Relaxed crystal structures

SrC2 (I4/mmm), relaxed in r2SCAN:
{"group": "I4/mmm", "cell": {"a": 4.101, "c": 6.806}, "sites": [["Sr", "2a", 0, 0, 0], ["C", "4e", 0, 0, 0.408]]}

Li2MgC3 (P-4n2), relaxed in r2SCAN:
{"group": "P-4n2", "cell": {"a": 4.852, "c": 5.526}, "sites": [["Mg", "2a", 0, 0, 0], ["Li", "2b", 0, 0, 0.5], ["Li", "2d", 0, 0.5, 0.75], ["C", "2c", 0, 0.5, 0.25], ["C", "4f", 0.1937, 0.3063, 0.25]]}

Sr3C4Te (C2/m), relaxed in r2SCAN:
{"group": "C2/m", "cell": {"a": 8.35, "b": 4.289, "c": 10.582, "beta": 92.81}, "sites": [["Sr", "2a", 0, 0, 0], ["Sr", "4i", 0.3114, 0, 0.3104], ["C", "4i", 0.2749, 0, 0.8631], ["C", "4i", 0.4148, 0, 0.8253], ["Te", "2c", 0, 0, 0.5]]}

SiC (Pnnm), relaxed in r2SCAN:
{"group": "Pnnm", "cell": {"a": 16.015, "b": 5.092, "c": 3.078}, "sites": [["Si", "4g", 0.0587, 0.8236, 0], ["C", "4g", 0.0587, 0.1983, 0], ["Si", "4g", 0.2774, 0.3232, 0], ["C", "4g", 0.2777, 0.6982, 0], ["Si", "4g", 0.3889, 0.824, 0], ["C", "4g", 0.3885, 0.1958, 0]]}

SiC (Pnnm), relaxed in HSEsol:
{"group": "Pnnm", "cell": {"a": 15.941, "b": 5.063, "c": 3.064}, "sites": [["Si", "4g", 0.0588, 0.8232, 0], ["C", "4g", 0.0586, 0.1986, 0], ["Si", "4g", 0.2773, 0.323, 0], ["C", "4g", 0.2777, 0.6982, 0], ["Si", "4g", 0.3889, 0.8238, 0], ["C", "4g", 0.3883, 0.1958, 0]]}
